Relaxed point defects in La3Zn3Al2 (Cmcm)

Each is one defect in a periodic cell, named by the atoms that it adds and removes. Nearby atoms may have rearranged, and its site needn't be the most stable one. Unless it was free, the lattice is the bulk crystal's, which may come from another functional.

One La vacancy (Al16La23Zn24), relaxed in r2SCAN:
63
Lattice="-9.2913 0 0 0 10.9417 0 0 21.8833 -15.1761" pbc="T T T"
Zn -4.634 23.088 -14.658
Zn -6.949 28.602 -14.666
Zn -2.319 28.601 -14.666
Zn -9.281 23.094 -14.637
Al -6.919 24.067 -13.76
Al -2.35 24.066 -13.761
Al -9.28 29.482 -13.72
Al -4.634 29.559 -13.707
La -4.636 26.249 -13.572
La -7.021 20.811 -13.503
La -2.247 20.811 -13.503
La -9.28 26.183 -13.528
La -6.897 17.506 -11.383
La -2.37 17.502 -11.383
Zn -9.28 19.523 -11.383
Zn -4.633 19.841 -11.383
La -4.635 23.068 -11.383
Zn -7.008 25.172 -11.383
Zn -2.256 25.167 -11.383
La -7.021 20.811 -9.263
La -2.247 20.811 -9.263
La -9.28 15.242 -9.237
La -4.636 15.307 -9.194
Al -4.634 18.617 -9.059
Al -6.919 13.125 -9.005
Al -2.35 13.124 -9.004
Al -9.28 18.54 -9.045
Zn -4.634 12.146 -8.107
Zn -9.281 12.152 -8.129
Zn -6.949 17.66 -8.099
Zn -2.319 17.659 -8.099
Zn -6.957 15.158 -7.062
Zn -2.311 15.159 -7.062
Zn -9.28 20.592 -7.084
Zn -4.634 20.625 -7.109
Al -4.633 14.219 -6.111
Al -9.281 14.252 -6.093
Al -6.943 19.688 -6.143
Al -2.325 19.686 -6.143
La -6.974 12.02 -5.985
La -2.294 12.017 -5.982
La -9.279 17.499 -5.955
La -4.635 17.491 -5.942
Zn -6.927 7.566 -3.795
Zn -2.342 7.573 -3.795
La -9.277 9.748 -3.795
La -4.637 9.818 -3.795
Zn -9.282 12.985 -3.795
Zn -4.631 13.05 -3.795
La -6.996 15.268 -3.795
La -2.271 15.276 -3.795
La -4.635 6.549 -1.647
La -9.279 6.557 -1.635
La -6.974 12.02 -1.604
La -2.294 12.017 -1.608
Al -9.281 3.311 -1.497
Al -4.633 3.277 -1.478
Al -6.943 8.746 -1.446
Al -2.325 8.745 -1.446
Zn -6.957 4.216 -0.527
Zn -2.311 4.218 -0.528
Zn -9.28 9.65 -0.506
Zn -4.634 9.684 -0.48

One Zn vacancy (Al16La24Zn23), relaxed in r2SCAN:
63
Lattice="-9.2913 0 0 0 10.9417 0 0 21.8833 -15.1761" pbc="T T T"
Zn -4.646 23.141 -14.663
Zn 0 23.14 -14.652
Zn -6.976 28.61 -14.673
Zn -2.315 28.61 -14.673
Al 0 29.568 -13.789
Al -6.972 24.063 -13.685
Al -2.32 24.063 -13.685
Al -4.646 29.533 -13.71
La -6.956 20.79 -13.597
La -2.335 20.79 -13.597
La 0 26.286 -13.554
La -4.646 26.278 -13.513
La -7.109 17.682 -11.382
La -2.182 17.682 -11.382
Zn -4.646 19.73 -11.382
La -4.646 22.983 -11.382
La 0 23.092 -11.382
Zn -6.963 25.32 -11.382
Zn -2.329 25.32 -11.382
La -4.646 15.336 -9.251
La 0 15.344 -9.21
La -6.956 20.79 -9.167
La -2.335 20.79 -9.167
Al -6.972 13.121 -9.079
Al -2.32 13.121 -9.079
Al -4.646 18.591 -9.054
Al 0 18.626 -8.975
Zn -4.646 12.2 -8.101
Zn 0 12.198 -8.112
Zn -6.976 17.668 -8.091
Zn -2.315 17.668 -8.091
Zn -6.965 15.149 -7.078
Zn -2.327 15.149 -7.078
Zn -4.646 20.613 -7.062
Zn 0 20.633 -7.062
Al -4.646 14.22 -6.13
Al 0 14.211 -6.128
Al -6.976 19.691 -6.104
Al -2.315 19.691 -6.104
La -6.965 12.027 -5.961
La -2.326 12.027 -5.961
La -4.646 17.498 -5.973
La 0 17.458 -5.902
Zn -6.976 7.551 -3.794
Zn -2.315 7.551 -3.794
La -4.646 9.778 -3.794
La 0 9.817 -3.794
Zn -4.646 13.011 -3.794
Zn 0 13.049 -3.794
La -6.951 15.241 -3.794
La -2.34 15.241 -3.794
La 0 6.516 -1.686
La -4.646 6.556 -1.615
La -6.965 12.027 -1.627
La -2.326 12.027 -1.627
Al -4.646 3.279 -1.458
Al 0 3.27 -1.46
Al -6.976 8.75 -1.484
Al -2.315 8.75 -1.484
Zn -6.965 4.207 -0.51
Zn -2.327 4.207 -0.51
Zn -4.646 9.671 -0.526
Zn 0 9.691 -0.526

One Al vacancy (Al15La24Zn24), relaxed in r2SCAN:
63
Lattice="-9.2913 0 0 0 10.9417 0 0 21.8833 -15.1761" pbc="T T T"
Zn -4.646 23.16 -14.654
Zn 0 23.152 -14.682
Zn -6.968 28.621 -14.654
Zn -2.324 28.621 -14.654
Al -6.969 24.088 -13.702
Al -2.322 24.088 -13.702
Al -4.646 29.541 -13.701
Al 0 29.548 -13.696
La -6.956 20.794 -13.562
La -2.336 20.794 -13.562
La -4.646 26.278 -13.539
La 0 26.288 -13.536
La 0 23.047 -11.486
La -6.982 17.571 -11.371
La -2.31 17.571 -11.371
Zn -4.646 19.809 -11.383
Zn 0 19.798 -11.369
La -4.646 23.052 -11.362
Zn -6.998 25.274 -11.361
Zn -2.293 25.274 -11.361
La -4.646 15.29 -9.296
La -6.955 20.774 -9.208
La -2.337 20.774 -9.208
Al -6.983 13.103 -9.057
Al -2.309 13.103 -9.057
La 0 15.3 -9.09
Al -4.646 18.583 -9.062
Al 0 18.585 -9.046
Zn 0 22.932 -8.349
Zn -4.646 12.174 -8.06
Zn -6.968 17.675 -8.103
Zn -2.324 17.675 -8.103
Zn -6.88 15.177 -7.106
Zn -2.411 15.177 -7.106
Zn -4.646 20.605 -7.062
Zn 0 20.599 -7.062
Al -6.979 8.779 -6.078
Al -2.313 8.779 -6.078
Al -4.646 14.2 -6.119
La -7.078 12.164 -5.983
La -2.214 12.164 -5.983
La 0 17.452 -5.964
La -4.646 17.478 -5.942
Zn -6.977 7.523 -3.789
Zn -2.315 7.523 -3.789
La -4.646 9.812 -3.843
La 0 9.78 -3.801
Zn -4.646 13.04 -3.811
La -6.985 15.238 -3.768
La -2.306 15.238 -3.768
Zn 0 12.984 -3.7
La -4.646 6.558 -1.626
La 0 6.575 -1.62
La -6.933 12.038 -1.616
La -2.358 12.038 -1.616
Al -4.646 3.301 -1.474
Al 0 3.309 -1.454
Al -6.965 8.765 -1.481
Al -2.327 8.765 -1.481
Zn -6.966 4.222 -0.502
Zn -2.325 4.222 -0.502
Zn -4.646 9.691 -0.532
Zn 0 9.692 -0.514
